Relaxed structures from a DFT study of an adlayer of Cp on Si-terminated ZrSi2(021) (axes c < a < b)

They can include metastable forms and reference structures, such as a clean host or a free molecule. Learned potentials proposed many of the starting structures, and made any amorphous part.

A slab (C5H5Si36Zr18), relaxed in rev-vdW-DF2 with the first 30 atoms held:
64
Lattice="9.9472 0 0 -3.7619 9.2084 0 0 0 27.5" pbc="T T F"
Si 2.498 0.55 6
Si 4.559 3.619 6
Si 6.621 6.689 6
Si 7.399 1.712 6.352
Si -0.487 4.781 6.352
Si 1.575 7.851 6.352
Zr 9.669 0.187 7.045
Zr 1.783 3.256 7.045
Zr 3.845 6.326 7.045
Zr 4.782 1.242 7.301
Zr 6.844 4.311 7.301
Zr -1.041 7.381 7.301
Si -0.833 2.787 7.993
Si 1.229 5.856 7.993
Si 3.291 8.926 7.993
Si 2.007 0.879 8.345
Si 4.068 3.949 8.345
Si 6.13 7.018 8.345
Si 5.917 2.707 9.291
Si -1.969 5.777 9.291
Si 0.093 8.846 9.291
Si 8.756 0.8 9.642
Si 0.871 3.869 9.642
Si 2.932 6.939 9.642
Zr 3.141 2.345 10.335
Zr 5.202 5.414 10.335
Zr -2.683 8.484 10.335
Zr 6.14 0.33 10.591
Zr 8.202 3.4 10.591
Zr 0.316 6.469 10.591
Si 0.513 1.887 11.271
Si 2.568 4.949 11.274
Si 4.627 8.025 11.316
Si -2.458 6.105 11.632
Si -0.405 9.196 11.648
Si 5.402 3.038 11.651
Si 7.239 1.802 12.586
Si -0.644 4.888 12.587
Si 1.437 7.96 12.575
Si 2.267 2.921 12.984
Si -3.551 9.095 13.025
Si 4.31 5.984 13.072
Zr 4.569 1.381 13.639
Zr 6.645 4.425 13.588
Zr -1.226 7.529 13.588
Zr -0.382 2.498 13.853
Zr 1.666 5.544 13.855
Zr 3.734 8.638 13.938
Si 6.081 7.055 14.401
Si 1.849 1.023 14.536
Si 3.858 4.012 14.532
Si 7.018 2.014 14.912
Si -0.879 5.043 14.922
Si 1.174 8.083 14.896
H 9.277 0.317 16.263
C 5.909 7.29 16.37
C 5.098 8.53 16.404
H 6.942 7.337 16.74
C 5.022 6.256 16.925
C 3.831 8.213 16.869
H 5.306 5.212 17.056
H 3.035 8.929 17.064
C 3.794 6.804 17.18
H 2.916 6.267 17.536

A slab (C5H5Si36Zr18), relaxed in rev-vdW-DF2 with the first 30 atoms held:
64
Lattice="9.9472 0 0 -3.7619 9.2084 0 0 0 27.5" pbc="T T F"
Si 2.498 0.55 6
Si 4.559 3.619 6
Si 6.621 6.689 6
Si 7.399 1.712 6.352
Si -0.487 4.781 6.352
Si 1.575 7.851 6.352
Zr 9.669 0.187 7.045
Zr 1.783 3.256 7.045
Zr 3.845 6.326 7.045
Zr 4.782 1.242 7.301
Zr 6.844 4.311 7.301
Zr -1.041 7.381 7.301
Si -0.833 2.787 7.993
Si 1.229 5.856 7.993
Si 3.291 8.926 7.993
Si 2.007 0.879 8.345
Si 4.068 3.949 8.345
Si 6.13 7.018 8.345
Si 5.917 2.707 9.291
Si -1.969 5.777 9.291
Si 0.093 8.846 9.291
Si 8.756 0.8 9.642
Si 0.871 3.869 9.642
Si 2.932 6.939 9.642
Zr 3.141 2.345 10.335
Zr 5.202 5.414 10.335
Zr -2.683 8.484 10.335
Zr 6.14 0.33 10.591
Zr 8.202 3.4 10.591
Zr 0.316 6.469 10.591
Si 0.506 1.89 11.316
Si 2.575 4.959 11.273
Si 4.632 8.019 11.27
Si -2.481 6.105 11.648
Si -0.396 9.175 11.632
Si 5.416 3.058 11.652
Si 7.255 1.825 12.586
Si -0.639 4.867 12.575
Si 1.417 7.956 12.587
Si 4.339 6.005 12.984
Si -3.578 9.055 13.024
Si 2.277 2.956 13.073
Zr 4.602 1.383 13.589
Zr 6.636 4.456 13.64
Zr -1.248 7.495 13.587
Zr -0.398 2.485 13.938
Zr 1.684 5.569 13.855
Zr 3.729 8.617 13.853
Si 1.954 0.909 14.398
Si 3.931 4.12 14.533
Si 5.938 7.109 14.537
Si 6.977 1.95 14.913
Si -0.852 5.064 14.896
Si 1.184 8.114 14.922
H 9.393 0.522 16.268
C 1.671 0.97 16.367
C 0.22 1.273 16.407
H -1.757 9.196 16.73
C 2.313 2.169 16.924
C 0.057 2.567 16.878
H 3.389 2.284 17.052
H -0.899 3.047 17.077
C 1.357 3.113 17.186
H 1.539 4.125 17.546

A slab (C5H5Si36Zr18), relaxed in rev-vdW-DF2 with the first 30 atoms held:
64
Lattice="9.9472 0 0 -3.7619 9.2084 0 0 0 27.5" pbc="T T F"
Si 2.498 0.55 6
Si 4.559 3.619 6
Si 6.621 6.689 6
Si 7.399 1.712 6.352
Si -0.487 4.781 6.352
Si 1.575 7.851 6.352
Zr 9.669 0.187 7.045
Zr 1.783 3.256 7.045
Zr 3.845 6.326 7.045
Zr 4.782 1.242 7.301
Zr 6.844 4.311 7.301
Zr -1.041 7.381 7.301
Si -0.833 2.787 7.993
Si 1.229 5.856 7.993
Si 3.291 8.926 7.993
Si 2.007 0.879 8.345
Si 4.068 3.949 8.345
Si 6.13 7.018 8.345
Si 5.917 2.707 9.291
Si -1.969 5.777 9.291
Si 0.093 8.846 9.291
Si 8.756 0.8 9.642
Si 0.871 3.869 9.642
Si 2.932 6.939 9.642
Zr 3.141 2.345 10.335
Zr 5.202 5.414 10.335
Zr -2.683 8.484 10.335
Zr 6.14 0.33 10.591
Zr 8.202 3.4 10.591
Zr 0.316 6.469 10.591
Si 0.509 1.886 11.273
Si 2.572 4.955 11.259
Si 4.632 8.023 11.259
Si 5.398 3.054 11.666
Si -2.486 6.126 11.666
Si -0.408 9.183 11.654
Si 7.225 1.83 12.587
Si -0.662 4.897 12.587
Si 1.404 7.965 12.585
Si 4.304 6.018 12.938
Si 2.275 2.979 13.01
Si -3.597 9.046 13.011
Zr 4.577 1.386 13.663
Zr 6.614 4.466 13.65
Zr -1.253 7.518 13.664
Zr -0.398 2.495 13.791
Zr 1.669 5.562 13.855
Zr 3.729 8.629 13.855
Si 1.889 0.961 14.364
Si 3.928 4.158 14.497
Si 5.884 7.069 14.496
Si 7.05 1.964 14.929
Si -0.853 5.01 14.929
Si 1.205 8.098 14.919
C 1.511 1.229 16.317
H 0.622 1.847 16.511
C 2.837 1.727 16.731
H 3.143 2.77 16.67
H -3.126 8.369 16.658
C -2.256 9.019 16.726
C 3.558 0.676 17.267
C -1.021 8.708 17.262
H 4.58 0.735 17.637
H -0.719 7.727 17.627

A slab (C5H5Si36Zr18), relaxed in rev-vdW-DF2 with the first 30 atoms held:
64
Lattice="9.9472 0 0 -3.7619 9.2084 0 0 0 27.5" pbc="T T F"
Si 2.498 0.55 6
Si 4.559 3.619 6
Si 6.621 6.689 6
Si 7.399 1.712 6.352
Si -0.487 4.781 6.352
Si 1.575 7.851 6.352
Zr 9.669 0.187 7.045
Zr 1.783 3.256 7.045
Zr 3.845 6.326 7.045
Zr 4.782 1.242 7.301
Zr 6.844 4.311 7.301
Zr -1.041 7.381 7.301
Si -0.833 2.787 7.993
Si 1.229 5.856 7.993
Si 3.291 8.926 7.993
Si 2.007 0.879 8.345
Si 4.068 3.949 8.345
Si 6.13 7.018 8.345
Si 5.917 2.707 9.291
Si -1.969 5.777 9.291
Si 0.093 8.846 9.291
Si 8.756 0.8 9.642
Si 0.871 3.869 9.642
Si 2.932 6.939 9.642
Zr 3.141 2.345 10.335
Zr 5.202 5.414 10.335
Zr -2.683 8.484 10.335
Zr 6.14 0.33 10.591
Zr 8.202 3.4 10.591
Zr 0.316 6.469 10.591
Si 0.497 1.881 11.278
Si 2.569 4.95 11.274
Si 4.628 8.021 11.276
Si 5.429 3.036 11.646
Si -2.462 6.103 11.645
Si -0.424 9.193 11.644
Si 7.238 1.81 12.598
Si -0.653 4.892 12.592
Si 1.408 7.966 12.564
Si 2.204 2.891 13.019
Si 4.296 6.016 12.968
Si -3.556 9.159 12.971
Zr 4.551 1.375 13.617
Zr -1.267 7.549 13.611
Zr 6.648 4.446 13.665
Zr 1.666 5.58 13.798
Zr 3.719 8.616 13.823
Zr -0.409 2.5 13.885
Si 3.94 4.023 14.361
Si 6.022 7.067 14.409
Si 1.807 0.99 14.571
Si 6.994 1.93 14.941
Si -0.814 5.079 14.93
Si 1.178 8.107 14.885
C 5.684 5.391 16.004
C 4.367 4.71 16.22
H 6.62 4.882 16.275
C 5.517 6.837 16.332
H 4.428 3.768 16.791
C 3.486 5.768 16.763
C 4.125 6.963 16.81
H 6.307 7.352 16.895
H 2.446 5.595 17.05
H 3.691 7.902 17.157

A slab (C5H5Si36Zr18), relaxed in rev-vdW-DF2 with the first 30 atoms held:
64
Lattice="9.9472 0 0 -3.7619 9.2084 0 0 0 27.5" pbc="T T F"
Si 2.498 0.55 6
Si 4.559 3.619 6
Si 6.621 6.689 6
Si 7.399 1.712 6.352
Si -0.487 4.781 6.352
Si 1.575 7.851 6.352
Zr 9.669 0.187 7.045
Zr 1.783 3.256 7.045
Zr 3.845 6.326 7.045
Zr 4.782 1.242 7.301
Zr 6.844 4.311 7.301
Zr -1.041 7.381 7.301
Si -0.833 2.787 7.993
Si 1.229 5.856 7.993
Si 3.291 8.926 7.993
Si 2.007 0.879 8.345
Si 4.068 3.949 8.345
Si 6.13 7.018 8.345
Si 5.917 2.707 9.291
Si -1.969 5.777 9.291
Si 0.093 8.846 9.291
Si 8.756 0.8 9.642
Si 0.871 3.869 9.642
Si 2.932 6.939 9.642
Zr 3.141 2.345 10.335
Zr 5.202 5.414 10.335
Zr -2.683 8.484 10.335
Zr 6.14 0.33 10.591
Zr 8.202 3.4 10.591
Zr 0.316 6.469 10.591
Si 0.513 1.888 11.27
Si 2.568 4.949 11.273
Si 4.627 8.025 11.316
Si -2.458 6.105 11.632
Si -0.404 9.196 11.648
Si 5.402 3.038 11.652
Si 7.24 1.802 12.587
Si -0.644 4.888 12.587
Si 1.438 7.959 12.575
Si 2.267 2.92 12.984
Si -3.55 9.095 13.024
Si 4.311 5.982 13.073
Zr 4.57 1.38 13.64
Zr 6.646 4.425 13.589
Zr -1.225 7.529 13.588
Zr -0.381 2.497 13.853
Zr 1.667 5.543 13.855
Zr 3.735 8.636 13.938
Si 6.083 7.055 14.399
Si 1.85 1.023 14.537
Si 3.858 4.011 14.533
Si 7.019 2.011 14.913
Si -0.878 5.043 14.922
Si 1.176 8.082 14.897
H 9.259 0.313 16.27
C 5.921 7.292 16.369
C 5.093 8.521 16.409
H -2.991 7.352 16.731
C 5.052 6.244 16.925
C 3.834 8.185 16.879
H 5.35 5.205 17.054
H 3.028 8.889 17.079
C 3.816 6.775 17.187
H 2.948 6.225 17.547

A slab (C10H10Si36Zr18), relaxed in rev-vdW-DF2 with the first 30 atoms held:
74
Lattice="9.9472 0 0 -3.7619 9.2084 0 0 0 27.5" pbc="T T F"
Si 2.498 0.55 6
Si 4.559 3.619 6
Si 6.621 6.689 6
Si 7.399 1.712 6.352
Si -0.487 4.781 6.352
Si 1.575 7.851 6.352
Zr 9.669 0.187 7.045
Zr 1.783 3.256 7.045
Zr 3.845 6.326 7.045
Zr 4.782 1.242 7.301
Zr 6.844 4.311 7.301
Zr -1.041 7.381 7.301
Si -0.833 2.787 7.993
Si 1.229 5.856 7.993
Si 3.291 8.926 7.993
Si 2.007 0.879 8.345
Si 4.068 3.949 8.345
Si 6.13 7.018 8.345
Si 5.917 2.707 9.291
Si -1.969 5.777 9.291
Si 0.093 8.846 9.291
Si 8.756 0.8 9.642
Si 0.871 3.869 9.642
Si 2.932 6.939 9.642
Zr 3.141 2.345 10.335
Zr 5.202 5.414 10.335
Zr -2.683 8.484 10.335
Zr 6.14 0.33 10.591
Zr 8.202 3.4 10.591
Zr 0.316 6.469 10.591
Si 0.496 1.878 11.265
Si 2.553 4.956 11.303
Si 4.63 8.03 11.267
Si 5.438 3.035 11.611
Si -2.433 6.11 11.635
Si -0.39 9.147 11.629
Si 7.258 1.817 12.558
Si -0.615 4.87 12.592
Si 1.435 7.926 12.577
Si 2.24 3.001 12.972
Si -3.572 9.083 12.969
Si 4.279 6.012 13.089
Zr 4.586 1.368 13.542
Zr 6.654 4.45 13.571
Zr -1.217 7.511 13.671
Zr -0.406 2.466 13.807
Zr 3.733 8.669 13.788
Zr 1.639 5.557 13.942
Si 1.957 0.907 14.399
Si 4.019 3.958 14.383
Si 6.041 7.112 14.368
Si 6.973 1.991 14.88
Si -0.94 4.992 14.926
Si 1.255 8.178 14.902
C -2.127 8.523 15.953
H 1.419 3.609 16.213
C 6.468 7.872 16.17
C 1.497 0.783 16.3
H -1.231 8.007 16.324
C 3.668 3.937 16.352
C 2.235 4.298 16.408
C 0.095 0.94 16.743
H 3.976 2.929 16.662
C 5.607 8.977 16.669
H 6.517 6.982 16.823
H 2.28 1.249 16.915
C 2.124 5.581 16.914
H 4.548 8.858 16.91
C 4.36 5.08 16.96
H -0.33 1.888 17.084
H 5.439 5.121 17.104
H 1.19 6.108 17.101
C 3.445 6.055 17.255
H 3.66 7.033 17.681

A slab (C10H10Si36Zr18), relaxed in rev-vdW-DF2 with the first 30 atoms held:
74
Lattice="9.9472 0 0 -3.7619 9.2084 0 0 0 27.5" pbc="T T F"
Si 2.498 0.55 6
Si 4.559 3.619 6
Si 6.621 6.689 6
Si 7.399 1.712 6.352
Si -0.487 4.781 6.352
Si 1.575 7.851 6.352
Zr 9.669 0.187 7.045
Zr 1.783 3.256 7.045
Zr 3.845 6.326 7.045
Zr 4.782 1.242 7.301
Zr 6.844 4.311 7.301
Zr -1.041 7.381 7.301
Si -0.833 2.787 7.993
Si 1.229 5.856 7.993
Si 3.291 8.926 7.993
Si 2.007 0.879 8.345
Si 4.068 3.949 8.345
Si 6.13 7.018 8.345
Si 5.917 2.707 9.291
Si -1.969 5.777 9.291
Si 0.093 8.846 9.291
Si 8.756 0.8 9.642
Si 0.871 3.869 9.642
Si 2.932 6.939 9.642
Zr 3.141 2.345 10.335
Zr 5.202 5.414 10.335
Zr -2.683 8.484 10.335
Zr 6.14 0.33 10.591
Zr 8.202 3.4 10.591
Zr 0.316 6.469 10.591
Si 0.494 1.883 11.304
Si 2.567 4.963 11.29
Si 4.628 8.025 11.261
Si 5.45 3.039 11.624
Si -2.465 6.101 11.641
Si -0.392 9.157 11.618
Si 7.276 1.809 12.571
Si -0.614 4.865 12.578
Si 1.431 7.939 12.577
Si 4.352 6.018 13.029
Si -3.571 9.06 13.031
Si 2.239 2.936 13.058
Zr 4.606 1.36 13.551
Zr 6.671 4.447 13.616
Zr -1.239 7.485 13.58
Zr 3.738 8.614 13.836
Zr -0.398 2.485 13.921
Zr 1.694 5.587 13.87
Si 1.951 0.877 14.401
Si 4.015 3.984 14.382
Si 5.976 7.134 14.507
Si 6.979 1.938 14.89
Si -0.873 5.069 14.899
Si 1.162 8.155 14.9
H 1.133 3.301 16.291
C 1.68 1.086 16.369
C 0.801 2.28 16.436
C 3.661 4.191 16.359
H 1.624 5.266 16.399
C 2.713 5.311 16.545
H 3.329 3.182 16.636
H 2.704 1.169 16.765
C 0.86 0.006 16.942
C -0.429 1.898 16.937
H 5.825 4.073 17.021
C 4.91 4.663 16.972
H 8.689 2.571 17.145
C 3.385 6.357 17.139
H -2.556 8.188 17.056
C 9.563 0.49 17.244
C 4.737 5.955 17.404
H 2.96 7.334 17.362
H 4.962 9.12 17.63
H 5.499 6.581 17.866

A slab (C10H10Si36Zr18), relaxed in rev-vdW-DF2 with the first 30 atoms held:
74
Lattice="9.9472 0 0 -3.7619 9.2084 0 0 0 27.5" pbc="T T F"
Si 2.498 0.55 6
Si 4.559 3.619 6
Si 6.621 6.689 6
Si 7.399 1.712 6.352
Si -0.487 4.781 6.352
Si 1.575 7.851 6.352
Zr 9.669 0.187 7.045
Zr 1.783 3.256 7.045
Zr 3.845 6.326 7.045
Zr 4.782 1.242 7.301
Zr 6.844 4.311 7.301
Zr -1.041 7.381 7.301
Si -0.833 2.787 7.993
Si 1.229 5.856 7.993
Si 3.291 8.926 7.993
Si 2.007 0.879 8.345
Si 4.068 3.949 8.345
Si 6.13 7.018 8.345
Si 5.917 2.707 9.291
Si -1.969 5.777 9.291
Si 0.093 8.846 9.291
Si 8.756 0.8 9.642
Si 0.871 3.869 9.642
Si 2.932 6.939 9.642
Zr 3.141 2.345 10.335
Zr 5.202 5.414 10.335
Zr -2.683 8.484 10.335
Zr 6.14 0.33 10.591
Zr 8.202 3.4 10.591
Zr 0.316 6.469 10.591
Si 0.51 1.892 11.249
Si 2.573 4.95 11.283
Si 4.62 8.033 11.293
Si 5.415 3.025 11.644
Si -2.452 6.102 11.627
Si -0.403 9.206 11.653
Si 7.242 1.797 12.565
Si -0.638 4.883 12.575
Si 1.43 7.966 12.577
Si 2.263 2.927 13.022
Si -3.602 9.085 12.964
Si 4.319 6.039 13.069
Zr 6.65 4.434 13.605
Zr -1.224 7.529 13.57
Zr 4.577 1.367 13.673
Zr -0.381 2.492 13.823
Zr 1.655 5.558 13.794
Zr 3.721 8.635 13.92
Si 1.802 0.931 14.397
Si 6.122 7.125 14.399
Si 3.969 4.014 14.462
Si 7.038 1.999 14.883
Si -0.86 5.049 14.917
Si 1.158 8.06 14.906
H 3.734 6.734 16.275
H 2.475 2.054 16.422
C 5.917 7.422 16.357
C 4.435 7.55 16.425
C 3.676 3.974 16.495
C 3.436 2.523 16.621
H 2.857 4.657 16.756
H 6.405 6.533 16.775
C -3.533 8.696 16.898
C 4.127 8.816 16.893
H -2.478 8.923 17.034
C 4.992 4.172 17.117
H 3.122 9.185 17.085
C 9.118 0.3 17.2
C 4.557 1.927 17.165
H 5.45 5.137 17.291
H 4.667 0.863 17.37
C 5.515 2.953 17.476
H 9.183 1.318 17.582
H 6.49 2.791 17.936

A slab (C10H10Si36Zr18), relaxed in rev-vdW-DF2 with the first 30 atoms held:
74
Lattice="9.9472 0 0 -3.7619 9.2084 0 0 0 27.5" pbc="T T F"
Si 2.498 0.55 6
Si 4.559 3.619 6
Si 6.621 6.689 6
Si 7.399 1.712 6.352
Si -0.487 4.781 6.352
Si 1.575 7.851 6.352
Zr 9.669 0.187 7.045
Zr 1.783 3.256 7.045
Zr 3.845 6.326 7.045
Zr 4.782 1.242 7.301
Zr 6.844 4.311 7.301
Zr -1.041 7.381 7.301
Si -0.833 2.787 7.993
Si 1.229 5.856 7.993
Si 3.291 8.926 7.993
Si 2.007 0.879 8.345
Si 4.068 3.949 8.345
Si 6.13 7.018 8.345
Si 5.917 2.707 9.291
Si -1.969 5.777 9.291
Si 0.093 8.846 9.291
Si 8.756 0.8 9.642
Si 0.871 3.869 9.642
Si 2.932 6.939 9.642
Zr 3.141 2.345 10.335
Zr 5.202 5.414 10.335
Zr -2.683 8.484 10.335
Zr 6.14 0.33 10.591
Zr 8.202 3.4 10.591
Zr 0.316 6.469 10.591
Si 0.498 1.884 11.276
Si 2.562 4.955 11.268
Si 4.612 8.015 11.259
Si 5.438 3.04 11.645
Si -2.46 6.092 11.642
Si -0.396 9.176 11.625
Si 7.246 1.806 12.59
Si -0.642 4.888 12.579
Si 1.43 7.959 12.554
Si 4.291 6.015 12.941
Si 2.215 2.948 13.049
Si -3.598 9.144 12.953
Zr 4.579 1.379 13.612
Zr -1.257 7.528 13.597
Zr 6.648 4.455 13.673
Zr -0.423 2.51 13.805
Zr 1.666 5.594 13.801
Zr 3.728 8.616 13.83
Si 3.975 4.039 14.342
Si 1.889 0.912 14.403
Si 6.007 7.031 14.379
Si 7.015 1.955 14.94
Si -0.815 5.056 14.923
Si 1.157 8.137 14.863
C 5.679 5.605 15.957
C 4.425 4.763 16.151
C 5.28 7.051 16.229
C 1.541 0.911 16.399
H 6.606 5.257 16.429
H 0.476 1.128 16.564
H 2.411 2.989 16.614
C 3.406 5.714 16.661
C 3.87 6.989 16.661
C 2.547 1.922 16.777
H 4.608 3.867 16.765
H 5.931 7.678 16.849
H -2.135 7.873 16.822
C -1.668 8.85 16.909
H 2.397 5.416 16.961
H 3.314 7.865 16.997
C 3.614 1.289 17.375
C -0.435 9.093 17.463
H 4.532 1.763 17.722
H 0.231 8.34 17.883

A slab (C15H15Si36Zr18), relaxed in rev-vdW-DF2 with the first 30 atoms held:
84
Lattice="9.9472 0 0 -3.7619 9.2084 0 0 0 27.5" pbc="T T F"
Si 2.498 0.55 6
Si 4.559 3.619 6
Si 6.621 6.689 6
Si 7.399 1.712 6.352
Si -0.487 4.781 6.352
Si 1.575 7.851 6.352
Zr 9.669 0.187 7.045
Zr 1.783 3.256 7.045
Zr 3.845 6.326 7.045
Zr 4.782 1.242 7.301
Zr 6.844 4.311 7.301
Zr -1.041 7.381 7.301
Si -0.833 2.787 7.993
Si 1.229 5.856 7.993
Si 3.291 8.926 7.993
Si 2.007 0.879 8.345
Si 4.068 3.949 8.345
Si 6.13 7.018 8.345
Si 5.917 2.707 9.291
Si -1.969 5.777 9.291
Si 0.093 8.846 9.291
Si 8.756 0.8 9.642
Si 0.871 3.869 9.642
Si 2.932 6.939 9.642
Zr 3.141 2.345 10.335
Zr 5.202 5.414 10.335
Zr -2.683 8.484 10.335
Zr 6.14 0.33 10.591
Zr 8.202 3.4 10.591
Zr 0.316 6.469 10.591
Si 0.496 1.879 11.263
Si 2.554 4.956 11.306
Si 4.634 8.033 11.265
Si 5.445 3.025 11.627
Si -2.438 6.102 11.636
Si -0.381 9.158 11.631
Si 7.263 1.807 12.552
Si -0.614 4.859 12.585
Si 1.447 7.925 12.569
Si 2.26 3.006 13.01
Si -3.573 9.075 12.985
Si 4.276 5.991 13.091
Zr 4.594 1.366 13.563
Zr 6.655 4.441 13.572
Zr -1.204 7.51 13.644
Zr -0.421 2.461 13.808
Zr 3.747 8.671 13.796
Zr 1.617 5.561 13.95
Si 1.936 0.911 14.41
Si 4.051 3.966 14.444
Si 6.044 7.108 14.396
Si -0.97 4.981 14.909
Si 1.273 8.184 14.884
Si 7.048 1.942 15.025
C -2.008 8.412 15.91
H 1.381 3.553 16.224
C 6.636 7.728 16.23
H -1.071 7.89 16.163
C 1.635 0.643 16.344
C 3.569 4.161 16.366
C 2.102 4.348 16.401
H 6.781 6.764 16.748
H 3.962 3.226 16.792
H 2.493 1.094 16.867
C 4.106 5.404 16.945
C 1.826 5.611 16.891
C 0.32 0.727 17.016
C 6.883 1.9 17.035
C 5.854 8.751 16.967
H 5.167 5.583 17.089
H 0.832 6.016 17.073
H 7.723 1.199 17.173
C 3.074 6.254 17.233
H 5.18 0.42 17.368
H 4.871 8.55 17.395
H -0.045 1.634 17.503
C 5.631 1.376 17.633
H 7.962 3.838 17.552
H 3.15 7.261 17.642
C 7.11 3.184 17.735
C 5.188 2.26 18.575
C 6.103 3.384 18.634
H 4.292 2.151 19.188
H 5.99 4.244 19.295

A slab (C15H15Si36Zr18), relaxed in rev-vdW-DF2 with the first 30 atoms held:
84
Lattice="9.9472 0 0 -3.7619 9.2084 0 0 0 27.5" pbc="T T F"
Si 2.498 0.55 6
Si 4.559 3.619 6
Si 6.621 6.689 6
Si 7.399 1.712 6.352
Si -0.487 4.781 6.352
Si 1.575 7.851 6.352
Zr 9.669 0.187 7.045
Zr 1.783 3.256 7.045
Zr 3.845 6.326 7.045
Zr 4.782 1.242 7.301
Zr 6.844 4.311 7.301
Zr -1.041 7.381 7.301
Si -0.833 2.787 7.993
Si 1.229 5.856 7.993
Si 3.291 8.926 7.993
Si 2.007 0.879 8.345
Si 4.068 3.949 8.345
Si 6.13 7.018 8.345
Si 5.917 2.707 9.291
Si -1.969 5.777 9.291
Si 0.093 8.846 9.291
Si 8.756 0.8 9.642
Si 0.871 3.869 9.642
Si 2.932 6.939 9.642
Zr 3.141 2.345 10.335
Zr 5.202 5.414 10.335
Zr -2.683 8.484 10.335
Zr 6.14 0.33 10.591
Zr 8.202 3.4 10.591
Zr 0.316 6.469 10.591
Si 0.5 1.882 11.263
Si 2.561 4.955 11.302
Si 4.638 8.033 11.286
Si 5.445 3.02 11.635
Si -2.444 6.103 11.635
Si -0.408 9.173 11.64
Si 7.257 1.802 12.582
Si -0.602 4.87 12.565
Si 1.443 7.934 12.566
Si 2.256 2.952 13.029
Si -3.537 9.075 13.048
Si 4.318 5.988 13.092
Zr 4.575 1.351 13.561
Zr 6.681 4.426 13.578
Zr -1.211 7.517 13.603
Zr 3.733 8.652 13.82
Zr -0.401 2.465 13.868
Zr 1.66 5.573 13.933
Si 4.031 3.927 14.442
Si 1.885 1.01 14.463
Si 6.081 7.062 14.46
Si -0.906 5.028 14.879
Si 1.197 8.167 14.882
Si 7.081 1.886 15.073
H 3.09 6.457 16.305
C 3.625 4.236 16.372
C 2.752 5.434 16.446
H 0.397 0.148 16.532
C 5.945 7.177 16.471
H 4.884 7.317 16.719
H 4.618 4.363 16.818
C -3.118 8.327 16.781
C 2.812 3.159 16.964
C 1.532 5.056 16.972
H 3.149 2.129 17.075
C 6.663 2.057 17.054
H 5.788 2.714 17.118
H 6.267 5.005 17.135
C 6.625 6.029 17.116
H 0.708 5.734 17.188
C 1.576 3.647 17.285
H 5.643 0.05 17.372
H 8.354 3.515 17.473
C -2.01 7.877 17.452
C 6.51 0.68 17.559
C 7.941 2.521 17.632
H 0.745 3.068 17.682
C -2.148 6.458 17.672
H -1.173 8.49 17.787
H -1.434 5.832 18.209
C 7.628 0.344 18.276
C 8.516 1.484 18.317
H -0.461 1.493 18.813
H 4.061 8.591 18.751

A slab (C15H15Si36Zr18), relaxed in rev-vdW-DF2 with the first 30 atoms held:
84
Lattice="9.9472 0 0 -3.7619 9.2084 0 0 0 27.5" pbc="T T F"
Si 2.498 0.55 6
Si 4.559 3.619 6
Si 6.621 6.689 6
Si 7.399 1.712 6.352
Si -0.487 4.781 6.352
Si 1.575 7.851 6.352
Zr 9.669 0.187 7.045
Zr 1.783 3.256 7.045
Zr 3.845 6.326 7.045
Zr 4.782 1.242 7.301
Zr 6.844 4.311 7.301
Zr -1.041 7.381 7.301
Si -0.833 2.787 7.993
Si 1.229 5.856 7.993
Si 3.291 8.926 7.993
Si 2.007 0.879 8.345
Si 4.068 3.949 8.345
Si 6.13 7.018 8.345
Si 5.917 2.707 9.291
Si -1.969 5.777 9.291
Si 0.093 8.846 9.291
Si 8.756 0.8 9.642
Si 0.871 3.869 9.642
Si 2.932 6.939 9.642
Zr 3.141 2.345 10.335
Zr 5.202 5.414 10.335
Zr -2.683 8.484 10.335
Zr 6.14 0.33 10.591
Zr 8.202 3.4 10.591
Zr 0.316 6.469 10.591
Si 0.507 1.907 11.269
Si 2.568 4.971 11.267
Si 4.627 8.03 11.273
Si 5.462 3.035 11.636
Si -2.433 6.072 11.645
Si -0.379 9.16 11.618
Si 7.281 1.791 12.578
Si -0.601 4.864 12.584
Si 1.443 7.923 12.583
Si 4.322 6.02 12.941
Si 2.199 2.92 12.97
Si -3.574 9.108 13.047
Zr 4.595 1.379 13.569
Zr -1.216 7.499 13.577
Zr 6.666 4.416 13.653
Zr -0.396 2.522 13.846
Zr 3.704 8.589 13.848
Zr 1.687 5.552 13.871
Si 6.098 7.053 14.319
Si 1.963 0.921 14.392
Si 4.041 4.021 14.356
Si 7.019 1.911 14.913
Si 1.105 8.162 14.892
Si -0.776 5.007 15.093
C 5.217 5.001 15.953
C 5.428 6.502 16.104
H 1.061 2.453 16.234
C 3.734 4.742 16.173
C 1.502 1.434 16.254
H 5.919 4.318 16.448
C 3.149 6.063 16.464
C 4.097 7.04 16.456
H 9.552 0.238 16.603
H 3.908 8.091 16.705
H 3.665 1.943 16.818
H 3.411 3.926 16.833
H 2.107 6.189 16.756
H 6.239 6.79 16.792
C 0.645 0.398 16.881
C 2.778 1.347 17.021
C -1.259 5.102 17.073
H 7.681 5.532 17.082
H 8.209 2.889 17.332
C -1.094 3.728 17.59
H -0.05 6.948 17.599
C -0.195 5.877 17.736
C 2.678 0.34 17.935
C -2.406 8.964 17.854
C 0.01 3.691 18.399
C 0.566 5.023 18.491
H -2.765 8.152 18.487
H 3.467 0.013 18.611
H 0.417 2.804 18.884
H 1.453 5.29 19.065
